Relaxed structures from a DFT study of an ordered alloy with B on 1 of 8 Si sites in Si (Fd-3m); neutral Si7B cell of symmetry P-43m, in shear on (111) along [11-2]

They can include metastable forms, forms that only their symmetry keeps from distorting, and reference structures, such as a clean host or a free molecule. Many lattices were held, and may come from another functional.

The crystal with its guest (Si7B), relaxed in r2SCAN with the lattice free:
{"group": "P-43m", "cell": {"a": 5.241}, "sites": [["B", "1a", 0, 0, 0], ["Si", "3c", 0, 0.5, 0.5], ["Si", "4e", 0.2275, 0.2275, 0.2275]]}

The crystal with its guest (Si7B), relaxed in r2SCAN with its shear strain held at 1.4% and its other strains free:
{"group": "Cm", "cell": {"a": 7.456, "b": 7.425, "c": 5.2, "beta": 90.17}, "sites": [["B", "2a", 0.0001, 0, 0.9997], ["Si", "2a", 0.0003, 0.5, 0.9995], ["Si", "2a", 0.2272, 0, 0.7729], ["Si", "2a", 0.2724, 0.5, 0.7729], ["Si", "4b", 0.2502, 0.25, 0.4995], ["Si", "4b", 0.4998, 0.2726, 0.228]]}

The crystal with its guest (Si7B), relaxed in r2SCAN with its shear strain held at 3.5% and its other strains free:
{"group": "Cm", "cell": {"a": 7.52, "b": 7.448, "c": 5.137, "beta": 90.45}, "sites": [["B", "2a", 0.0004, 0, 0.9994], ["Si", "2a", 0.0007, 0.5, 0.9988], ["Si", "2a", 0.2266, 0, 0.7734], ["Si", "2a", 0.2722, 0.5, 0.7734], ["Si", "4b", 0.2506, 0.2501, 0.499], ["Si", "4b", 0.4994, 0.2727, 0.2285]]}

The crystal with its guest (Si7B), relaxed in r2SCAN with its shear strain held at 7% and its other strains free:
{"group": "Cm", "cell": {"a": 7.623, "b": 7.495, "c": 5.03, "beta": 90.85}, "sites": [["B", "2a", 0.0006, 0, 0.9994], ["Si", "2a", 0.0014, 0.5, 0.9979], ["Si", "2a", 0.2256, 0, 0.774], ["Si", "2a", 0.272, 0.5, 0.7738], ["Si", "4b", 0.2512, 0.2501, 0.4986], ["Si", "4b", 0.4989, 0.2728, 0.2289]]}

The crystal with its guest (Si7B), relaxed in r2SCAN with its shear strain held at 10.5% and its other strains free:
{"group": "Cm", "cell": {"a": 7.734, "b": 7.528, "c": 4.927, "beta": 91.18}, "sites": [["B", "2a", 0.001, 0, 0.999], ["Si", "2a", 0.002, 0.5, 0.9966], ["Si", "2a", 0.225, 0, 0.7749], ["Si", "2a", 0.2718, 0.5, 0.7747], ["Si", "4b", 0.2516, 0.2501, 0.4977], ["Si", "4b", 0.4985, 0.2728, 0.2297]]}

The crystal with its guest (Si7B), relaxed in r2SCAN with its shear strain held at 14% and its other strains free:
{"group": "Cm", "cell": {"a": 7.847, "b": 7.563, "c": 4.822, "beta": 91.38}, "sites": [["B", "2a", 0.001, 0, 0.9992], ["Si", "2a", 0.0025, 0.5, 0.9957], ["Si", "2a", 0.2244, 0, 0.7754], ["Si", "2a", 0.2719, 0.5, 0.7753], ["Si", "4b", 0.2518, 0.2501, 0.4971], ["Si", "4b", 0.4983, 0.2727, 0.2302]]}

The crystal with its guest (Si7B), relaxed in r2SCAN with its shear strain held at 17.5% and its other strains free:
{"group": "Cm", "cell": {"a": 7.965, "b": 7.595, "c": 4.719, "beta": 91.47}, "sites": [["B", "2a", 0.0013, 0, 0.9994], ["Si", "2a", 0.0029, 0.5, 0.9945], ["Si", "2a", 0.2241, 0, 0.776], ["Si", "2a", 0.272, 0.5, 0.7762], ["Si", "4b", 0.2517, 0.2501, 0.4964], ["Si", "4b", 0.4981, 0.2725, 0.2306]]}

The crystal with its guest (Si7B), relaxed in r2SCAN with its shear strain held at 21% and its other strains free:
{"group": "Cm", "cell": {"a": 8.086, "b": 7.616, "c": 4.616, "beta": 91.38}, "sites": [["B", "2a", 0.0015, 0, 0.9994], ["Si", "2a", 0.0032, 0.5, 0.9928], ["Si", "2a", 0.224, 0, 0.7772], ["Si", "2a", 0.2726, 0.5, 0.778], ["Si", "4b", 0.2515, 0.2502, 0.495], ["Si", "4b", 0.4979, 0.2724, 0.2313]]}

The crystal with its guest (Si7B), relaxed in r2SCAN with its shear strain held at 24.5% and its other strains free:
{"group": "Cm", "cell": {"a": 8.209, "b": 7.634, "c": 4.511, "beta": 91.04}, "sites": [["B", "2a", 0.0009, 0, 0.9992], ["Si", "2a", 0.0024, 0.5, 0.9902], ["Si", "2a", 0.2236, 0, 0.7792], ["Si", "2a", 0.2734, 0.5, 0.7803], ["Si", "4b", 0.2513, 0.2501, 0.4933], ["Si", "4b", 0.4986, 0.2723, 0.2322]]}

The crystal with its guest (Si7B), relaxed in r2SCAN with its shear strain held at 28% and its other strains free:
{"group": "Cm", "cell": {"a": 8.332, "b": 7.645, "c": 4.407, "beta": 90.71}, "sites": [["B", "2a", 0.0006, 0, 0.9991], ["Si", "2a", 0.0016, 0.5, 0.9868], ["Si", "2a", 0.2233, 0, 0.7821], ["Si", "2a", 0.2747, 0.5, 0.7827], ["Si", "4b", 0.2509, 0.25, 0.4912], ["Si", "4b", 0.499, 0.2721, 0.2334]]}

The crystal with its guest (Si7B), relaxed in r2SCAN with its shear strain held at 31.5% and its other strains free:
{"group": "Cm", "cell": {"a": 8.455, "b": 7.645, "c": 4.309, "beta": 90.49}, "sites": [["B", "2a", 0.0002, 0, 0.9989], ["Si", "2a", 0.0016, 0.5, 0.9819], ["Si", "2a", 0.2223, 0, 0.7855], ["Si", "2a", 0.2757, 0.5, 0.7857], ["Si", "4b", 0.2508, 0.25, 0.4888], ["Si", "4b", 0.4993, 0.2719, 0.2352]]}

The crystal with its guest (Si7B), relaxed in r2SCAN with its shear strain held at 38.5% and its other strains free:
{"group": "Cm", "cell": {"a": 8.844, "b": 7.538, "c": 4.179, "beta": 92.84}, "sites": [["B", "2a", 0.4933, 0.5, 0.0013], ["Si", "2a", 0.0361, 0.5, 0.9818], ["Si", "2a", 0.1919, 0, 0.7806], ["Si", "2a", 0.2806, 0.5, 0.7872], ["Si", "4b", 0.2549, 0.2459, 0.4846], ["Si", "4b", 0.4941, 0.2673, 0.2399]]}

The crystal with its guest (Si7B), relaxed in r2SCAN with its shear strain held at 36.75% and its other strains free:
{"group": "Cm", "cell": {"a": 8.646, "b": 7.648, "c": 4.155, "beta": 90.83}, "sites": [["B", "2a", 0.4998, 0.5, 0.9995], ["Si", "2a", 0.0035, 0.5, 0.9722], ["Si", "2a", 0.2192, 0, 0.7912], ["Si", "2a", 0.2773, 0.5, 0.7903], ["Si", "4b", 0.2512, 0.2495, 0.4851], ["Si", "4b", 0.4989, 0.271, 0.2383]]}

The crystal with its guest (Si7B), relaxed in r2SCAN with its shear strain held at 35% and its other strains free:
{"group": "Cm", "cell": {"a": 8.585, "b": 7.647, "c": 4.206, "beta": 90.43}, "sites": [["B", "2a", 0.5, 0.5, 0.9989], ["Si", "2a", 0.0015, 0.5, 0.9763], ["Si", "2a", 0.2211, 0, 0.7886], ["Si", "2a", 0.2772, 0.5, 0.789], ["Si", "4b", 0.2507, 0.2499, 0.4863], ["Si", "4b", 0.4995, 0.2714, 0.2373]]}

The crystal with its guest (Si7B), relaxed in PBEsol with the lattice free:
{"group": "P-43m", "cell": {"a": 5.231}, "sites": [["B", "1a", 0, 0, 0], ["Si", "3c", 0, 0.5, 0.5], ["Si", "4e", 0.2265, 0.2265, 0.2265]]}

The crystal with its guest (Si7B), relaxed in PBEsol with its shear strain held at 1.4% and its other strains free:
{"group": "Cm", "cell": {"a": 7.442, "b": 7.412, "c": 5.19, "beta": 90.18}, "sites": [["B", "2a", 0.0002, 0, 0.9997], ["Si", "2a", 0.0003, 0.5, 0.9995], ["Si", "2a", 0.2262, 0, 0.7739], ["Si", "2a", 0.2733, 0.5, 0.7739], ["Si", "4b", 0.2503, 0.25, 0.4996], ["Si", "4b", 0.4998, 0.2736, 0.2269]]}

The crystal with its guest (Si7B), relaxed in PBEsol with its shear strain held at 3.5% and its other strains free:
{"group": "Cm", "cell": {"a": 7.505, "b": 7.437, "c": 5.127, "beta": 90.45}, "sites": [["B", "2a", 0.0004, 0, 0.9994], ["Si", "2a", 0.0008, 0.5, 0.9988], ["Si", "2a", 0.2255, 0, 0.7744], ["Si", "2a", 0.2732, 0.5, 0.7743], ["Si", "4b", 0.2507, 0.2501, 0.499], ["Si", "4b", 0.4994, 0.2737, 0.2275]]}

The crystal with its guest (Si7B), relaxed in PBEsol with its shear strain held at 7% and its other strains free:
{"group": "Cm", "cell": {"a": 7.608, "b": 7.485, "c": 5.02, "beta": 90.84}, "sites": [["B", "2a", 0.0007, 0, 0.9992], ["Si", "2a", 0.0015, 0.5, 0.9978], ["Si", "2a", 0.2247, 0, 0.775], ["Si", "2a", 0.273, 0.5, 0.775], ["Si", "4b", 0.2512, 0.2501, 0.4985], ["Si", "4b", 0.4989, 0.2738, 0.228]]}

The crystal with its guest (Si7B), relaxed in PBEsol with its shear strain held at 10.5% and its other strains free:
{"group": "Cm", "cell": {"a": 7.717, "b": 7.518, "c": 4.916, "beta": 91.19}, "sites": [["B", "2a", 0.0011, 0, 0.9988], ["Si", "2a", 0.0021, 0.5, 0.9964], ["Si", "2a", 0.2241, 0, 0.776], ["Si", "2a", 0.2728, 0.5, 0.776], ["Si", "4b", 0.2516, 0.2501, 0.4976], ["Si", "4b", 0.4984, 0.2738, 0.2288]]}

The crystal with its guest (Si7B), relaxed in PBEsol with its shear strain held at 14% and its other strains free:
{"group": "Cm", "cell": {"a": 7.829, "b": 7.554, "c": 4.811, "beta": 91.4}, "sites": [["B", "2a", 0.0013, 0, 0.9989], ["Si", "2a", 0.0026, 0.5, 0.9951], ["Si", "2a", 0.2235, 0, 0.7769], ["Si", "2a", 0.273, 0.5, 0.777], ["Si", "4b", 0.2517, 0.2501, 0.4969], ["Si", "4b", 0.498, 0.2735, 0.2292]]}

The crystal with its guest (Si7B), relaxed in PBEsol with its shear strain held at 17.5% and its other strains free:
{"group": "Cm", "cell": {"a": 7.944, "b": 7.581, "c": 4.706, "beta": 91.49}, "sites": [["B", "2a", 0.0017, 0, 0.999], ["Si", "2a", 0.0032, 0.5, 0.9932], ["Si", "2a", 0.2231, 0, 0.778], ["Si", "2a", 0.2735, 0.5, 0.7785], ["Si", "4b", 0.2516, 0.2501, 0.4958], ["Si", "4b", 0.4976, 0.2734, 0.2298]]}

The crystal with its guest (Si7B), relaxed in PBEsol with its shear strain held at 21% and its other strains free:
{"group": "Cm", "cell": {"a": 8.06, "b": 7.602, "c": 4.599, "beta": 91.35}, "sites": [["B", "2a", 0.0014, 0, 0.9988], ["Si", "2a", 0.0029, 0.5, 0.9903], ["Si", "2a", 0.2225, 0, 0.78], ["Si", "2a", 0.274, 0.5, 0.7811], ["Si", "4b", 0.2516, 0.2502, 0.4943], ["Si", "4b", 0.498, 0.2733, 0.2306]]}

The crystal with its guest (Si7B), relaxed in PBEsol with its shear strain held at 24.5% and its other strains free:
{"group": "Cm", "cell": {"a": 8.18, "b": 7.608, "c": 4.491, "beta": 90.98}, "sites": [["B", "2a", 0.0007, 0, 0.9985], ["Si", "2a", 0.0019, 0.5, 0.9854], ["Si", "2a", 0.2219, 0, 0.7835], ["Si", "2a", 0.2753, 0.5, 0.7843], ["Si", "4b", 0.2514, 0.2501, 0.4921], ["Si", "4b", 0.4988, 0.2731, 0.232]]}

The crystal with its guest (Si7B), relaxed in PBEsol with its shear strain held at 28% and its other strains free:
{"group": "Cm", "cell": {"a": 8.301, "b": 7.61, "c": 4.391, "beta": 90.85}, "sites": [["B", "2a", 0.0006, 0, 0.9985], ["Si", "2a", 0.0019, 0.5, 0.9801], ["Si", "2a", 0.2212, 0, 0.7868], ["Si", "2a", 0.2761, 0.5, 0.7874], ["Si", "4b", 0.2512, 0.2501, 0.4899], ["Si", "4b", 0.4989, 0.2726, 0.2337]]}

The crystal with its guest (Si7B), relaxed in PBEsol with its shear strain held at 31.5% and its other strains free:
{"group": "Cm", "cell": {"a": 8.421, "b": 7.613, "c": 4.289, "beta": 90.6}, "sites": [["B", "2a", 0.0002, 0, 0.9987], ["Si", "2a", 0.0018, 0.5, 0.9739], ["Si", "2a", 0.2202, 0, 0.7901], ["Si", "2a", 0.2774, 0.5, 0.7908], ["Si", "4b", 0.251, 0.2499, 0.4876], ["Si", "4b", 0.4993, 0.272, 0.2357]]}

The crystal with its guest (Si7B), relaxed in PBEsol with its shear strain held at 35% and its other strains free:
{"group": "Cm", "cell": {"a": 8.546, "b": 7.6, "c": 4.182, "beta": 90.42}, "sites": [["B", "2a", 0, 0, 0.9991], ["Si", "2a", 0.0013, 0.5, 0.9634], ["Si", "2a", 0.2191, 0, 0.7964], ["Si", "2a", 0.2794, 0.5, 0.7957], ["Si", "4b", 0.2506, 0.2498, 0.4844], ["Si", "4b", 0.4995, 0.271, 0.2383]]}

The crystal with its guest (Si7B), relaxed in PBEsol with its shear strain held at 33.25% and its other strains free:
{"group": "Cm", "cell": {"a": 8.482, "b": 7.609, "c": 4.234, "beta": 90.09}, "sites": [["B", "2a", 0, 0, 0.9989], ["Si", "2a", 0.0003, 0.5, 0.9691], ["Si", "2a", 0.2205, 0, 0.7927], ["Si", "2a", 0.2791, 0.5, 0.7935], ["Si", "4b", 0.2502, 0.2501, 0.486], ["Si", "4b", 0.4999, 0.2715, 0.2369]]}

The crystal with its guest (Si7B), relaxed in PBEsol with its shear strain held at 30.31% and its other strains free:
{"group": "Cm", "cell": {"a": 8.378, "b": 7.613, "c": 4.324, "beta": 90.81}, "sites": [["B", "2a", 0.0004, 0, 0.9986], ["Si", "2a", 0.0021, 0.5, 0.9763], ["Si", "2a", 0.2203, 0, 0.7887], ["Si", "2a", 0.2767, 0.5, 0.7897], ["Si", "4b", 0.2513, 0.2501, 0.4884], ["Si", "4b", 0.499, 0.2722, 0.235]]}

The crystal with its guest (Si7B), relaxed in RPBE with the lattice free:
{"group": "P-43m", "cell": {"a": 5.291}, "sites": [["B", "1a", 0, 0, 0], ["Si", "3c", 0, 0.5, 0.5], ["Si", "4e", 0.2272, 0.2272, 0.2272]]}

The crystal with its guest (Si7B), relaxed in RPBE with its shear strain held at 1.4% and its other strains free:
{"group": "Cm", "cell": {"a": 7.528, "b": 7.497, "c": 5.25, "beta": 90.18}, "sites": [["B", "2a", 0.0001, 0, 0.9998], ["Si", "2a", 0.0003, 0.5, 0.9995], ["Si", "2a", 0.2269, 0, 0.7732], ["Si", "2a", 0.2727, 0.5, 0.7732], ["Si", "4b", 0.2502, 0.25, 0.4995], ["Si", "4b", 0.4998, 0.2729, 0.2276]]}

The crystal with its guest (Si7B), relaxed in RPBE with its shear strain held at 3.5% and its other strains free:
{"group": "Cm", "cell": {"a": 7.592, "b": 7.521, "c": 5.187, "beta": 90.44}, "sites": [["B", "2a", 0.0003, 0, 0.9994], ["Si", "2a", 0.0007, 0.5, 0.9988], ["Si", "2a", 0.2263, 0, 0.7737], ["Si", "2a", 0.2725, 0.5, 0.7736], ["Si", "4b", 0.2506, 0.2501, 0.499], ["Si", "4b", 0.4995, 0.273, 0.2282]]}

The crystal with its guest (Si7B), relaxed in RPBE with its shear strain held at 7% and its other strains free:
{"group": "Cm", "cell": {"a": 7.697, "b": 7.567, "c": 5.079, "beta": 90.84}, "sites": [["B", "2a", 0.0006, 0, 0.9993], ["Si", "2a", 0.0014, 0.5, 0.9979], ["Si", "2a", 0.2253, 0, 0.7742], ["Si", "2a", 0.2724, 0.5, 0.7741], ["Si", "4b", 0.2512, 0.2501, 0.4986], ["Si", "4b", 0.4989, 0.2731, 0.2287]]}

The crystal with its guest (Si7B), relaxed in RPBE with its shear strain held at 10.5% and its other strains free:
{"group": "Cm", "cell": {"a": 7.809, "b": 7.601, "c": 4.974, "beta": 91.18}, "sites": [["B", "2a", 0.001, 0, 0.999], ["Si", "2a", 0.0021, 0.5, 0.9968], ["Si", "2a", 0.2247, 0, 0.775], ["Si", "2a", 0.2722, 0.5, 0.775], ["Si", "4b", 0.2515, 0.2501, 0.4977], ["Si", "4b", 0.4985, 0.2731, 0.2294]]}

The crystal with its guest (Si7B), relaxed in RPBE with its shear strain held at 14% and its other strains free:
{"group": "Cm", "cell": {"a": 7.922, "b": 7.636, "c": 4.868, "beta": 91.39}, "sites": [["B", "2a", 0.0011, 0, 0.9992], ["Si", "2a", 0.0025, 0.5, 0.9956], ["Si", "2a", 0.2242, 0, 0.7757], ["Si", "2a", 0.2722, 0.5, 0.7758], ["Si", "4b", 0.2518, 0.2501, 0.4971], ["Si", "4b", 0.4983, 0.2729, 0.2297]]}

The crystal with its guest (Si7B), relaxed in RPBE with its shear strain held at 17.5% and its other strains free:
{"group": "Cm", "cell": {"a": 8.039, "b": 7.668, "c": 4.763, "beta": 91.48}, "sites": [["B", "2a", 0.0013, 0, 0.9993], ["Si", "2a", 0.0029, 0.5, 0.9945], ["Si", "2a", 0.2237, 0, 0.7763], ["Si", "2a", 0.2725, 0.5, 0.7768], ["Si", "4b", 0.2518, 0.2501, 0.4963], ["Si", "4b", 0.498, 0.2729, 0.2302]]}

The crystal with its guest (Si7B), relaxed in RPBE with its shear strain held at 21% and its other strains free:
{"group": "Cm", "cell": {"a": 8.16, "b": 7.688, "c": 4.657, "beta": 91.37}, "sites": [["B", "2a", 0.0015, 0, 0.9992], ["Si", "2a", 0.0033, 0.5, 0.9926], ["Si", "2a", 0.2235, 0, 0.7777], ["Si", "2a", 0.2732, 0.5, 0.7789], ["Si", "4b", 0.2514, 0.2503, 0.4949], ["Si", "4b", 0.4979, 0.2728, 0.2309]]}

The crystal with its guest (Si7B), relaxed in RPBE with its shear strain held at 24.5% and its other strains free:
{"group": "Cm", "cell": {"a": 8.281, "b": 7.703, "c": 4.549, "beta": 91.03}, "sites": [["B", "2a", 0.0009, 0, 0.999], ["Si", "2a", 0.0024, 0.5, 0.9895], ["Si", "2a", 0.2229, 0, 0.7802], ["Si", "2a", 0.2741, 0.5, 0.7816], ["Si", "4b", 0.2512, 0.2502, 0.4931], ["Si", "4b", 0.4986, 0.2727, 0.2318]]}

The crystal with its guest (Si7B), relaxed in RPBE with its shear strain held at 28% and its other strains free:
{"group": "Cm", "cell": {"a": 8.401, "b": 7.708, "c": 4.444, "beta": 90.8}, "sites": [["B", "2a", 0.0006, 0, 0.9987], ["Si", "2a", 0.002, 0.5, 0.9849], ["Si", "2a", 0.2222, 0, 0.7838], ["Si", "2a", 0.2753, 0.5, 0.7845], ["Si", "4b", 0.2511, 0.2501, 0.4908], ["Si", "4b", 0.4989, 0.2725, 0.2333]]}

The crystal with its guest (Si7B), relaxed in RPBE with its shear strain held at 35% and its other strains free:
{"group": "Cm", "cell": {"a": 8.647, "b": 7.712, "c": 4.233, "beta": 90.42}, "sites": [["B", "2a", 0.0001, 0, 0.9992], ["Si", "2a", 0.0013, 0.5, 0.9721], ["Si", "2a", 0.2201, 0, 0.7919], ["Si", "2a", 0.2785, 0.5, 0.7909], ["Si", "4b", 0.2506, 0.2498, 0.4858], ["Si", "4b", 0.4994, 0.2715, 0.2371]]}

The crystal with its guest (Si7B), relaxed in RPBE with its shear strain held at 38.5% and its other strains free:
{"group": "Cm", "cell": {"a": 8.887, "b": 7.606, "c": 4.191, "beta": 92.81}, "sites": [["B", "2a", 0.4942, 0.5, 0.0009], ["Si", "2a", 0.0307, 0.5, 0.9738], ["Si", "2a", 0.197, 0, 0.7891], ["Si", "2a", 0.2805, 0.5, 0.7891], ["Si", "4b", 0.2542, 0.246, 0.4827], ["Si", "4b", 0.4946, 0.2679, 0.2409]]}

The crystal with its guest (Si7B), relaxed in RPBE with its shear strain held at 31.5% and its other strains free:
{"group": "Cm", "cell": {"a": 8.524, "b": 7.71, "c": 4.342, "beta": 90.52}, "sites": [["B", "2a", 0.0003, 0, 0.9988], ["Si", "2a", 0.0017, 0.5, 0.9796], ["Si", "2a", 0.2213, 0, 0.787], ["Si", "2a", 0.2766, 0.5, 0.7876], ["Si", "4b", 0.2508, 0.25, 0.4884], ["Si", "4b", 0.4993, 0.2721, 0.2351]]}
